Relaxed structures: InAs/GaSb on In0.75Al0.25As(001)

Each layer is strained to the substrate's lattice, and an alloy is one quasirandom cell.

A superlattice of the two layers (As6Ga6In6Sb6), relaxed in r2SCAN:
24
Lattice="4.2292 0 0 0 4.2292 0 0 0 37.2888" pbc="T T T"
In 0 0 0.779
As 2.115 0 2.329
In 2.115 2.115 3.883
As 0 2.115 5.433
In 0 0 6.984
As 2.115 0 8.534
In 2.115 2.115 10.085
As 0 2.115 11.635
In 0 0 13.186
As 2.115 0 14.736
In 2.115 2.115 16.285
As 0 2.115 17.849
Ga 0 0 19.186
Sb 2.115 0 20.741
Ga 2.115 2.115 22.292
Sb 0 2.115 23.848
Ga 0 0 25.404
Sb 2.115 0 26.96
Ga 2.115 2.115 28.517
Sb 0 2.115 30.072
Ga 0 0 31.629
Sb 2.115 0 33.183
Ga 2.115 2.115 34.74
Sb 0 2.115 36.281
